Relaxed point defects in Mg2GeO4 (Fd-3m)

Each is one defect in a periodic cell, named by the atoms that it adds and removes. Nearby atoms may have rearranged, and its site needn't be the most stable one. Unless it was free, the lattice is the bulk crystal's, which may come from another functional.

One O vacancy (Ge26Mg52O103, charge +2), relaxed in r2SCAN:
181
Lattice="12.3713 0 -4.1238 4.1238 -12.3713 0 0 4.1238 -12.3713" pbc="T T T"
Ge 13.35 -7.23 -15.475
O 12.341 -8.265 -14.425
O 10.292 -6.194 -14.434
O 14.352 -6.178 -14.422
O 12.365 -4.119 -14.444
Mg 14.413 -4.115 -14.425
O 10.31 -2.057 -14.43
Mg 12.366 -2.071 -14.434
O 8.253 0.008 -14.437
Mg 10.304 -0.004 -14.435
O 12.351 -0.026 -14.432
Mg 8.236 2.059 -14.431
O 10.308 2.064 -14.435
Ge 11.337 -5.16 -13.408
Ge 7.213 -1.027 -13.406
Ge 11.339 3.094 -13.397
Mg 6.143 -6.228 -12.582
O 6.169 -8.228 -12.351
O 10.285 -8.238 -12.359
Mg 12.359 -8.243 -12.369
O 14.433 -8.227 -12.379
O 4.145 -6.205 -12.353
O 12.362 -6.19 -12.357
Mg 14.413 -6.178 -12.359
Mg 8.242 -4.129 -12.386
O 10.291 -4.127 -12.374
O 14.439 -4.135 -12.381
O 4.138 -2.087 -12.362
O 8.245 -2.077 -12.375
Mg 10.309 -2.061 -12.385
O 12.363 -2.068 -12.378
O 2.072 -0.031 -12.388
Mg 4.128 -0.014 -12.367
O 6.183 0.003 -12.363
O 10.309 -0.005 -12.379
Mg 12.368 -0.008 -12.377
O 4.118 2.061 -12.351
Mg 6.181 2.065 -12.368
O 8.236 2.076 -12.377
O 12.392 2.063 -12.383
O 8.164 -6.179 -12.333
O 6.194 -4.208 -12.333
Ge 1.022 0.978 -11.353
Ge 9.253 -7.2 -11.325
Ge 5.172 -3.12 -11.324
Ge 13.407 -3.093 -11.344
Ge 9.281 1.043 -11.349
Mg 6.145 -8.456 -10.352
Mg 3.914 -6.228 -10.354
Mg 10.374 -4.104 -10.35
Mg 8.27 -1.999 -10.352
O 4.144 -8.227 -10.328
O 8.164 -8.208 -10.303
O 12.377 -8.239 -10.314
Mg 14.437 -8.245 -10.316
O 10.293 -6.165 -10.287
Mg 12.375 -6.192 -10.309
O 14.437 -6.192 -10.324
O 4.163 -4.209 -10.302
O 8.299 -4.074 -10.309
O 12.38 -4.135 -10.3
O 2.063 -2.08 -10.318
O 6.21 -2.081 -10.289
O 10.312 -2.061 -10.32
O 4.14 -0.011 -10.314
Mg 6.187 0.002 -10.316
O 8.243 0.01 -10.303
O 12.379 0.01 -10.322
O 2.075 1.981 -10.302
Mg 4.137 2.041 -10.302
O 6.173 2.065 -10.316
O 10.319 2.075 -10.316
Ge 11.345 -9.281 -9.284
Ge 3.089 -1.035 -9.284
Ge 11.348 -1.023 -9.286
Ge 7.698 -4.672 -8.798
Mg 14.432 -10.308 -8.26
Mg 8.244 -8.262 -8.255
O 14.449 -8.253 -8.26
O 6.194 -8.208 -8.333
O 10.296 -8.249 -8.252
O 4.162 -6.179 -8.333
O 12.384 -6.179 -8.253
Mg 4.109 -4.131 -8.253
O 10.247 -4.133 -8.255
O 4.122 -2.082 -8.25
O 8.241 -2.131 -8.257
O 6.197 0.007 -8.259
Mg 8.248 0.012 -8.252
O 4.116 2.067 -8.259
O 12.381 -10.312 -8.245
O 8.298 -6.184 -8.199
Mg 10.375 -6.226 -8.226
O 6.185 -4.075 -8.198
Mg 12.385 -4.128 -8.249
O 12.361 -2.076 -8.238
Mg 6.144 -2 -8.229
O 2.053 -0.008 -8.243
O 10.298 -0.009 -8.239
Mg 2.072 2.041 -8.239
Ge 5.172 -7.2 -7.244
Ge 13.417 -7.225 -7.215
Ge 9.348 -3.027 -7.15
Ge 5.152 1.034 -7.217
O 8.24 -4.134 -6.253
O 6.179 -10.31 -6.205
O 10.315 -10.306 -6.187
Mg 12.369 -10.311 -6.194
O 14.437 -10.312 -6.189
Mg 10.312 -8.26 -6.188
O 12.368 -8.255 -6.187
O 4.135 -8.235 -6.212
O 8.247 -8.249 -6.207
O 6.206 -6.163 -6.204
O 10.312 -6.196 -6.185
O 14.448 -6.191 -6.177
O 4.123 -4.128 -6.201
O 12.365 -4.115 -6.199
O 2.066 -2.062 -6.182
Mg 4.111 -2.064 -6.185
O 6.176 -2.062 -6.186
Mg 12.401 -2.055 -6.178
Mg 2.063 -0.006 -6.195
O 4.119 -0.01 -6.192
O 8.259 -0.012 -6.201
Mg 10.319 0.027 -6.179
O 12.38 0.008 -6.185
Mg 0 2.069 -6.203
Mg 8.269 -6.226 -6.124
Mg 6.146 -4.102 -6.122
O 10.36 -2.014 -6.137
Ge 7.214 -9.283 -5.16
Ge 15.467 -9.272 -5.158
Ge 3.091 -5.16 -5.151
Ge 11.35 -5.162 -5.148
Ge 7.21 -1.025 -5.148
O 4.108 -10.301 -4.155
O 2.065 -0.022 -4.15
O 8.254 -10.32 -4.132
Mg 10.302 -10.31 -4.131
O 12.347 -10.308 -4.146
O 10.305 -8.254 -4.134
Mg 12.365 -8.253 -4.129
O 14.436 -8.26 -4.105
Mg 4.129 -8.245 -4.138
O 6.183 -8.233 -4.135
O 4.134 -6.19 -4.121
Mg 6.181 -6.185 -4.122
O 8.238 -6.176 -4.117
O 12.384 -6.198 -4.117
O 2.061 -4.12 -4.115
O 6.193 -4.13 -4.113
Mg 8.245 -4.126 -4.112
O 10.296 -4.115 -4.136
Mg 2.062 -2.069 -4.128
O 4.118 -2.063 -4.128
O 8.257 -2.076 -4.133
Mg 10.318 -2.054 -4.097
O 12.38 -2.061 -4.117
Mg 4.12 -0.005 -4.132
O 6.175 0.006 -4.114
O 10.312 0.007 -4.116
Mg 12.358 -0.015 -4.138
Ge 5.143 -11.351 -3.147
Ge 9.28 -7.22 -3.09
Ge 5.147 -3.092 -3.08
O 6.195 -10.298 -2.144
Mg 8.258 -10.301 -2.083
O 4.146 -8.255 -2.063
O 8.238 -8.257 -2.057
Mg 6.196 -8.235 -2.084
Mg 4.128 -6.192 -2.059
O 6.181 -6.2 -2.06
Mg 2.066 -4.136 -2.064
O 2.062 -2.065 -2.06
O 4.113 0.02 -2.061
Mg 6.17 -0.001 -2.055
O 4.12 -4.137 -2.048
O 6.181 -2.053 -2.049
Ge 3.1 -1.034 -1.029
Mg 2.071 -6.203 -0.002

One O vacancy (Ge26Mg52O103, charge +1, atomic moments summing to 0.6 μB), relaxed in r2SCAN:
181
Lattice="12.3713 0 -4.1238 4.1238 -12.3713 0 0 4.1238 -12.3713" pbc="T T T"
Ge 13.357 -7.233 -15.478
O 12.343 -8.265 -14.426
O 10.292 -6.196 -14.435
O 14.366 -6.185 -14.427
O 12.364 -4.123 -14.441
Mg 14.413 -4.119 -14.424
O 10.305 -2.064 -14.426
Mg 12.362 -2.074 -14.434
O 8.248 0.004 -14.438
Mg 10.301 -0.008 -14.433
O 12.352 -0.026 -14.43
Mg 8.236 2.056 -14.433
O 10.306 2.061 -14.445
Ge 11.332 -5.16 -13.402
Ge 7.212 -1.033 -13.402
Ge 11.335 3.089 -13.403
Mg 6.145 -6.225 -12.552
O 10.287 -8.25 -12.372
O 6.164 -8.232 -12.355
Mg 12.358 -8.248 -12.372
O 14.429 -8.233 -12.38
O 4.139 -6.208 -12.355
O 12.363 -6.196 -12.361
Mg 14.413 -6.18 -12.361
Mg 8.24 -4.129 -12.363
O 10.291 -4.131 -12.365
O 14.442 -4.136 -12.38
O 4.123 -2.084 -12.373
O 8.239 -2.076 -12.366
Mg 10.302 -2.069 -12.374
O 12.361 -2.069 -12.379
O 2.068 -0.029 -12.387
Mg 4.122 -0.014 -12.371
O 6.174 0.002 -12.367
O 10.309 -0.008 -12.38
Mg 12.366 -0.011 -12.375
O 4.114 2.059 -12.356
Mg 6.179 2.058 -12.373
O 8.236 2.069 -12.379
O 12.386 2.059 -12.384
O 8.17 -6.19 -12.349
O 6.181 -4.201 -12.349
Ge 1.016 0.986 -11.356
Ge 9.255 -7.213 -11.337
Ge 5.157 -3.117 -11.336
Ge 13.402 -3.099 -11.343
Ge 9.274 1.032 -11.347
Mg 6.146 -8.429 -10.348
O 4.139 -8.232 -10.331
O 8.171 -8.226 -10.314
O 12.374 -8.243 -10.32
Mg 14.429 -8.249 -10.315
Mg 3.942 -6.226 -10.348
O 10.296 -6.184 -10.305
Mg 12.365 -6.191 -10.309
O 14.433 -6.195 -10.323
O 4.145 -4.201 -10.312
O 8.284 -4.086 -10.303
Mg 10.326 -4.118 -10.31
O 12.37 -4.137 -10.305
O 2.06 -2.08 -10.319
O 6.189 -2.075 -10.307
O 10.307 -2.065 -10.319
Mg 8.254 -2.044 -10.311
O 4.132 -0.008 -10.319
Mg 6.184 -0.005 -10.315
O 8.237 0 -10.307
O 12.376 0.005 -10.321
O 2.067 1.995 -10.307
Mg 4.132 2.042 -10.302
O 6.171 2.062 -10.318
O 10.313 2.07 -10.317
Mg 12.365 2.06 -10.325
Ge 11.339 -9.279 -9.282
Ge 3.092 -1.039 -9.283
Ge 11.34 -1.03 -9.283
Ge 7.265 -5.106 -9.229
Mg 14.428 -10.31 -8.258
O 14.441 -8.256 -8.258
O 6.182 -8.225 -8.324
Mg 8.243 -8.239 -8.255
O 10.296 -8.242 -8.255
O 4.144 -6.191 -8.323
O 12.371 -6.184 -8.256
Mg 4.131 -4.132 -8.252
O 4.128 -2.08 -8.254
O 8.243 -2.054 -8.251
O 6.188 -0.001 -8.26
O 4.114 2.072 -8.259
O 12.375 -10.314 -8.247
O 8.284 -6.179 -8.21
Mg 10.327 -6.187 -8.24
O 6.191 -4.087 -8.21
O 10.316 -4.128 -8.25
Mg 12.373 -4.126 -8.247
O 12.376 -2.066 -8.245
Mg 6.183 -2.045 -8.241
O 2.052 -0.008 -8.246
Mg 8.246 0.002 -8.249
O 10.305 0.007 -8.245
Mg 2.07 2.042 -8.242
Ge 5.158 -7.214 -7.239
Ge 13.404 -7.224 -7.22
Ge 9.28 -3.092 -7.214
Ge 5.15 1.031 -7.222
O 6.175 -10.311 -6.203
O 10.307 -10.303 -6.189
Mg 12.363 -10.31 -6.193
O 14.432 -10.322 -6.188
Mg 10.303 -8.25 -6.192
O 12.364 -8.256 -6.184
O 4.122 -8.249 -6.207
O 8.24 -8.242 -6.203
O 6.187 -6.182 -6.198
Mg 8.253 -6.187 -6.168
O 10.307 -6.196 -6.187
O 14.441 -6.194 -6.181
O 4.128 -4.132 -6.198
Mg 6.184 -4.117 -6.167
O 8.243 -4.128 -6.178
O 12.378 -4.122 -6.188
O 2.067 -2.065 -6.186
Mg 4.12 -2.069 -6.192
O 6.174 -2.065 -6.188
O 10.316 -2.055 -6.177
Mg 12.366 -2.069 -6.192
Mg 2.06 -0.009 -6.196
O 4.114 -0.009 -6.192
O 8.249 0.006 -6.19
Mg 10.302 -0.005 -6.192
O 12.369 -0.001 -6.186
Ge 7.211 -9.279 -5.162
Ge 15.46 -9.28 -5.16
Ge 3.092 -5.159 -5.155
Ge 11.342 -5.16 -5.153
Ge 7.211 -1.03 -5.154
O 4.107 -10.303 -4.151
O 8.248 -10.319 -4.131
Mg 10.298 -10.311 -4.133
O 12.346 -10.307 -4.142
O 10.303 -8.257 -4.132
Mg 12.36 -8.252 -4.127
O 14.431 -8.261 -4.108
Mg 4.123 -8.249 -4.136
O 6.176 -8.239 -4.131
O 4.128 -6.197 -4.121
Mg 6.18 -6.187 -4.129
O 8.234 -6.183 -4.124
O 12.377 -6.199 -4.118
Mg 14.432 -6.202 -4.129
O 2.056 -4.123 -4.119
O 6.187 -4.133 -4.123
Mg 8.245 -4.125 -4.121
O 10.304 -4.122 -4.118
Mg 2.061 -2.07 -4.13
O 4.114 -2.062 -4.13
O 8.249 -2.066 -4.117
Mg 10.302 -2.069 -4.128
O 12.37 -2.064 -4.124
O 2.064 -0.019 -4.148
Mg 4.119 -0.005 -4.134
O 6.173 0.004 -4.118
O 10.307 -0.002 -4.124
Mg 12.352 -0.019 -4.143
Ge 5.138 -11.355 -3.137
Ge 9.272 -7.221 -3.092
Ge 5.147 -3.097 -3.091
O 6.187 -10.305 -2.128
Mg 8.253 -10.302 -2.081
O 4.138 -8.257 -2.065
O 8.235 -8.258 -2.051
Mg 6.192 -8.239 -2.082
Mg 4.122 -6.192 -2.065
O 6.176 -6.2 -2.061
Mg 2.061 -4.135 -2.066
O 4.115 -4.136 -2.053
O 2.049 -2.065 -2.062
O 6.177 -2.058 -2.053
O 4.11 0.015 -2.064
Mg 6.169 -0.006 -2.063
Ge 3.091 -1.036 -1.034

One interstitial Ge atom (Ge13Mg24O48, charge +2), relaxed in r2SCAN:
85
Lattice="8.2476 -4.1238 4.1238 8.2476 4.1238 -4.1238 4.1238 8.2476 4.1238" pbc="T T T"
O 10.065 5.811 -2.315
Mg 10.135 3.878 -2.238
O 8.166 4.003 -2.155
Mg 4.087 2.036 -2.026
O 6.125 2.053 -1.953
Ge 11.308 5.976 -1.065
Ge 11.256 8.338 -1.111
Ge 7.208 3.064 -0.993
O 10.406 4.362 -0.11
O 12.287 10.066 -0.089
O 6.191 -0.016 0.05
O 10.291 0.002 0.002
Mg 10.319 2.012 -0.003
O 12.346 2.014 -0.031
O 4.088 2.081 0.03
O 8.302 2.065 0.013
O 6.223 4.14 0.004
O 14.517 4.073 0.025
Mg 6.212 6.161 -0.04
O 8.272 6.201 -0.045
Mg 12.542 3.934 0.146
O 12.574 5.908 0.187
O 10.126 8.508 0.238
Ge 13.389 1.009 1.037
Ge 5.2 1.095 1.009
Ge 13.414 9.156 1.037
Ge 9.255 5.216 1.064
O 4.359 4.377 1.883
O 8.272 0.003 2.048
Mg 10.314 -0.018 2.048
Mg 16.418 1.984 2
O 10.317 2.063 2.022
O 14.419 2.051 2.046
Mg 6.274 4.138 2.039
O 6.297 6.168 2
O 12.362 -0.026 2.054
Mg 8.278 2.045 2.058
O 6.224 2.083 2.076
O 16.511 4.046 2.09
O 8.304 4.102 2.069
O 12.393 4.088 2.11
Mg 14.463 4.119 2.098
Mg 12.397 6.134 2.121
O 10.319 6.203 2.09
O 14.46 6.155 2.081
O 12.352 8.19 2.082
O 16.536 8.196 2.059
O 8.258 8.261 2.105
Mg 10.289 8.264 2.149
O 14.442 10.214 2.061
Mg 16.489 10.241 2.068
O 4.023 0.241 2.159
Ge 7.238 -1.059 3.05
Ge 11.328 3.076 3.101
Ge 7.26 7.178 3.082
Ge 15.454 7.213 3.107
Mg 10.269 -2.146 4.041
O 6.105 8.118 4.041
O 8.232 -2.117 4.067
O 10.329 -0.073 4.109
Mg 12.407 0.019 4.073
Mg 6.258 2.004 4.148
O 8.291 2.045 4.122
O 12.392 2.062 4.086
O 6.222 4.063 4.109
Mg 8.269 4.1 4.137
O 14.43 4.096 4.133
Mg 10.313 6.163 4.14
O 12.35 6.186 4.136
Mg 12.383 8.233 4.136
O 18.549 8.257 4.086
O 10.302 4.086 4.169
Mg 16.445 4.147 4.17
O 8.266 6.171 4.174
O 16.453 6.208 4.169
Mg 18.433 6.336 4.314
Ge 9.236 0.915 5.103
Ge 13.404 5.155 5.138
Mg 12.565 2.21 6.062
Mg 10.309 4.139 6.185
O 12.333 4.133 6.17
O 10.255 6.197 6.172
O 14.43 6.176 6.174
O 10.409 1.727 6.284
Mg 12.327 4.127 8.189

One interstitial Ge atom (Ge13Mg24O48), loosely relaxed in r2SCAN:
85
Lattice="8.2476 -4.1238 4.1238 8.2476 4.1238 -4.1238 4.1238 8.2476 4.1238" pbc="T T T"
O 10.146 6.068 -2.344
O 8.251 4.116 -2.101
Mg 10.287 4.085 -2.126
O 6.141 2.178 -2.038
Ge 7.226 3.133 -1.03
O 4.081 2.083 -0.177
Mg 8.17 0.021 0.028
O 8.259 2.043 -0.044
O 12.339 2.026 -0.034
Mg 10.295 2.058 -0.032
Mg 12.403 4.039 0.015
O 10.311 4.125 -0.046
O 14.464 4.07 -0.016
O 6.217 4.176 -0.018
O 8.238 6.216 -0.049
O 12.329 10.287 -0.043
O 6.109 0.054 0.133
Ge 11.288 7.23 0.334
O 12.638 5.926 0.408
O 10.037 8.504 0.402
Ge 9.234 5.133 0.948
Ge 13.406 1.035 0.993
Ge 13.41 9.291 0.954
Ge 5.01 1.159 1.206
O 4.213 4.256 1.802
O 10.377 6.285 1.865
O 12.25 8.154 1.869
O 8.254 -0.001 2.032
Mg 10.274 0.012 2.02
O 12.319 0.031 1.988
O 14.445 2.042 2.042
O 10.28 2.051 2.013
Mg 16.483 2.054 1.994
Mg 6.201 4.124 2.012
O 8.271 4.133 2.044
Mg 14.473 4.073 2.01
O 6.166 6.161 2.021
O 16.499 8.259 2.019
O 14.405 10.268 2.039
O 4.073 -0.173 2.088
O 6.338 2.092 2.103
Mg 8.277 2.052 2.055
O 12.395 4.023 2.09
O 16.508 4.1 2.075
O 14.523 6.144 2.114
O 8.107 8.277 2.076
Ge 3.512 2.639 2.276
Mg 12.559 5.983 2.299
Mg 10.041 8.49 2.352
Ge 7.205 -1.057 3.027
Ge 11.302 3.055 3.083
Ge 7.16 7.181 3.084
Ge 15.477 7.259 3.093
O 8.215 -2.107 4.042
Mg 10.246 -2.115 3.967
Mg 12.401 0.035 3.979
O 10.307 -0.014 4.068
O 8.299 2.063 4.123
O 12.358 2.062 4.093
Mg 14.41 2.072 4.103
O 6.182 4.099 4.09
Mg 8.251 4.107 4.098
O 14.394 4.121 4.085
O 10.296 4.166 4.075
Mg 16.417 4.172 4.135
O 8.251 6.15 4.069
Mg 10.267 6.232 4.15
O 16.479 6.24 4.132
Mg 18.516 6.244 4.145
O 6.112 8.188 4.092
Mg 20.588 8.234 4.105
O 14.348 8.266 4.062
O 18.553 8.25 4.079
Mg 6.28 2.007 4.155
O 12.306 6.209 4.174
Ge 9.308 0.994 5.159
Ge 13.37 5.126 5.152
Mg 12.348 2.047 6.137
Mg 10.298 4.105 6.148
O 10.284 6.138 6.148
O 14.395 6.213 6.106
Mg 16.432 6.247 6.108
O 10.304 2.06 6.198
O 12.343 4.087 6.166
Mg 8.235 6.138 6.162

One interstitial O atom (Ge12Mg24O49), loosely relaxed in r2SCAN:
85
Lattice="8.2476 -4.1238 4.1238 8.2476 4.1238 -4.1238 4.1238 8.2476 4.1238" pbc="T T T"
O 9.902 6.143 -2.468
O 6.157 2.055 -2.054
O 8.202 4.089 -2.077
Mg 10.28 4.114 -2.092
O 10.326 2.085 -2.043
O 10.937 6 -1.502
Ge 7.191 3.077 -1.015
Ge 11.615 7.441 -0.76
O 6.178 0.008 0.003
Mg 8.235 0.012 0.01
O 10.302 0.017 -0.002
O 4.083 2.059 -0.005
O 8.239 2.05 0.014
Mg 10.304 2.065 0.005
O 12.354 2.074 -0.014
Mg 4.101 4.111 0.016
O 6.161 4.125 0.01
O 10.295 4.069 0.015
O 14.418 4.131 -0.002
Mg 12.352 4.166 -0.016
O 8.241 6.184 -0.039
Mg 8.26 8.237 -0.023
O 12.368 10.299 -0.004
O 10.327 8.324 0.062
O 12.548 6.244 0.175
Ge 5.124 1.036 1.046
Ge 13.362 1.022 1.017
Ge 9.287 5.159 1.007
Ge 13.43 9.304 1.058
O 8.238 0.014 2.048
Mg 10.301 0.018 2.047
Mg 16.309 2.021 2.016
O 6.19 6.179 2.029
O 10.32 6.206 2.044
O 8.253 8.25 2.036
O 4.148 -0.073 2.051
O 12.348 -0.017 2.066
O 6.168 2.078 2.081
Mg 8.243 2.066 2.059
O 10.299 2.053 2.053
O 14.357 2.072 2.072
Mg 6.223 4.141 2.053
O 8.252 4.126 2.061
O 12.365 4.137 2.06
Mg 14.41 4.131 2.056
O 16.458 4.123 2.061
O 4.191 4.212 2.082
Mg 12.402 6.186 2.129
O 14.454 6.178 2.099
Mg 10.294 8.267 2.099
O 12.366 8.267 2.071
O 16.501 8.253 2.054
Ge 7.173 -1.026 3.054
Ge 11.333 3.088 3.085
Ge 7.228 7.198 3.066
Ge 15.48 7.222 3.11
Mg 10.257 -2.099 3.937
O 8.182 -2.088 4.062
O 10.311 -0.004 4.087
O 8.268 2.069 4.118
O 12.362 2.053 4.128
Mg 14.414 2.056 4.123
O 6.198 4.139 4.126
Mg 8.265 4.123 4.116
O 10.309 4.132 4.122
O 14.43 4.106 4.105
O 8.252 6.165 4.111
Mg 10.292 6.19 4.111
O 12.347 6.203 4.127
O 16.514 6.179 4.135
Mg 18.548 6.222 4.142
O 6.171 8.214 4.078
O 18.544 8.247 4.113
Mg 6.262 2.055 4.168
Ge 13.388 5.141 5.125
Ge 9.285 1.002 5.157
O 10.285 6.166 6.148
O 14.44 6.2 6.109
O 10.317 2.051 6.195
Mg 12.385 2.098 6.171
Mg 10.304 4.119 6.174
O 12.361 4.118 6.18
Mg 8.249 6.175 6.181
Mg 16.497 6.182 6.176
Mg 12.362 4.118 8.241

One interstitial O atom (Ge12Mg24O49, charge +2), loosely relaxed in r2SCAN:
85
Lattice="8.2476 -4.1238 4.1238 8.2476 4.1238 -4.1238 4.1238 8.2476 4.1238" pbc="T T T"
O 9.955 6.938 -2.407
Mg 10.299 3.983 -2.081
O 8.278 4.123 -2.076
O 6.192 2.057 -2.041
O 10.687 6.043 -1.709
Ge 7.233 3.086 -1.017
Ge 11.65 7.398 -0.726
O 8.273 6.184 -0.074
O 2.05 -0.001 0.022
O 6.186 0.001 0.017
Mg 8.248 -0.006 0.007
Mg 10.325 2.034 0.007
O 4.054 2.059 0.026
O 8.279 2.053 0.004
O 12.359 2.053 -0.005
Mg 4.152 4.101 -0.003
O 6.197 4.122 0.011
O 10.332 4.127 -0.008
Mg 12.396 4.098 0.025
O 14.446 4.106 0.021
Mg 6.183 6.173 0.018
Mg 8.247 8.227 0.027
Mg 10.321 10.32 0.033
O 12.387 10.285 0.012
Mg 12.361 12.336 -0.012
O 12.515 6.155 0.144
O 10.344 8.263 0.063
Ge 5.152 1.045 1.038
Ge 13.368 0.998 1.023
Ge 9.282 5.173 1.029
Ge 13.437 9.264 1.055
Mg 10.319 -0.029 1.992
Mg 16.288 1.982 1.988
O 4.111 0.007 2.088
O 8.266 -0.002 2.059
O 12.351 -0.037 2.071
O 10.314 2.029 2.075
O 14.362 2.049 2.081
O 6.189 2.067 2.081
Mg 8.253 2.055 2.052
O 4.191 4.141 2.092
Mg 6.242 4.128 2.064
O 8.269 4.12 2.06
O 12.361 4.113 2.073
Mg 14.37 4.086 2.08
O 16.466 4.142 2.055
O 14.49 6.129 2.09
Mg 4.157 6.196 2.067
O 6.205 6.18 2.06
O 10.323 6.198 2.061
Mg 12.399 6.155 2.133
O 8.26 8.25 2.069
O 12.382 8.222 2.068
O 16.521 8.229 2.06
Mg 10.311 8.254 2.114
Mg 8.268 10.297 2.063
O 14.47 10.276 2.091
Mg 16.513 10.277 2.078
Ge 7.201 -1.035 3.066
Ge 11.344 3.077 3.116
Ge 7.23 7.21 3.101
Ge 15.503 7.2 3.112
Mg 10.239 -2.14 3.917
O 8.216 -2.106 4.085
O 10.304 0.01 4.09
O 12.368 2.025 4.148
O 8.271 2.078 4.11
O 6.2 4.099 4.129
Mg 8.265 4.132 4.125
O 10.31 4.115 4.141
O 14.441 4.086 4.109
O 8.249 6.181 4.148
Mg 10.301 6.179 4.125
O 12.357 6.183 4.129
O 16.534 6.151 4.137
O 14.437 8.237 4.109
O 18.562 8.231 4.13
Mg 6.263 2.027 4.158
Ge 13.394 5.123 5.124
Ge 9.294 1.089 5.161
O 14.451 6.177 6.114
O 10.343 2.047 6.215
Mg 10.321 4.121 6.19
O 12.377 4.105 6.191
O 10.288 6.178 6.168

One interstitial O atom (Ge12Mg24O49, charge +1, atomic moments summing to 0.9 μB), loosely relaxed in r2SCAN:
85
Lattice="8.2476 -4.1238 4.1238 8.2476 4.1238 -4.1238 4.1238 8.2476 4.1238" pbc="T T T"
O 9.969 6.799 -2.399
Mg 10.316 3.995 -2.066
O 8.277 4.132 -2.072
O 10.343 2.033 -2.033
O 6.19 2.062 -2.049
O 10.756 5.99 -1.648
Ge 7.228 3.092 -1.02
Ge 11.636 7.379 -0.74
O 8.27 6.178 -0.062
O 2.057 0.005 0.022
O 6.187 -0.002 0.008
Mg 8.248 -0.001 0.008
Mg 10.325 2.044 0.018
O 4.066 2.052 0.022
O 8.269 2.057 0.004
O 12.365 2.052 -0.006
Mg 4.122 4.104 0.004
O 6.187 4.125 0.009
O 10.333 4.099 0.008
Mg 12.395 4.102 0.024
O 14.439 4.11 0.01
Mg 6.181 6.177 0.012
Mg 14.515 6.157 0.045
Mg 8.255 8.231 -0.004
Mg 10.316 10.32 0.021
O 12.386 10.294 0.011
O 10.348 8.265 0.061
O 12.529 6.167 0.158
Ge 5.149 1.031 1.044
Ge 13.374 1 1.025
Ge 9.29 5.158 1.023
Ge 13.432 9.268 1.056
O 8.252 0.003 2.048
Mg 10.313 -0.003 2.021
Mg 16.305 2.018 1.985
O 4.138 -0.033 2.084
O 12.356 -0.031 2.072
O 10.311 2.045 2.059
O 6.184 2.066 2.081
Mg 8.255 2.058 2.059
O 14.37 2.055 2.076
O 4.19 4.144 2.097
Mg 6.236 4.127 2.062
O 8.262 4.12 2.064
O 12.373 4.116 2.077
Mg 14.398 4.118 2.076
O 16.437 4.143 2.052
Mg 4.145 6.194 2.062
O 6.198 6.182 2.06
O 10.325 6.196 2.056
Mg 12.406 6.165 2.136
O 14.461 6.163 2.098
O 12.374 8.236 2.073
O 16.518 8.235 2.062
O 8.257 8.251 2.059
Mg 10.308 8.255 2.108
Mg 8.263 10.302 2.061
Mg 16.519 10.282 2.075
Ge 7.191 -1.034 3.055
Ge 11.342 3.074 3.106
Ge 7.229 7.212 3.096
Ge 15.494 7.204 3.113
Mg 10.238 -2.109 3.932
O 8.204 -2.102 4.071
O 10.301 0.013 4.066
O 12.373 2.032 4.145
O 8.27 2.072 4.115
O 6.201 4.11 4.129
Mg 8.267 4.122 4.126
O 10.312 4.118 4.134
O 14.441 4.092 4.115
O 8.25 6.175 4.138
Mg 10.302 6.177 4.119
O 12.356 6.187 4.133
O 16.53 6.16 4.142
Mg 4.118 8.223 4.115
O 14.437 8.246 4.122
O 18.565 8.231 4.127
Ge 13.394 5.126 5.128
Ge 9.286 1.035 5.161
O 14.446 6.182 6.12
O 10.332 2.039 6.206
Mg 10.318 4.11 6.183
O 12.377 4.102 6.193
O 10.294 6.162 6.158
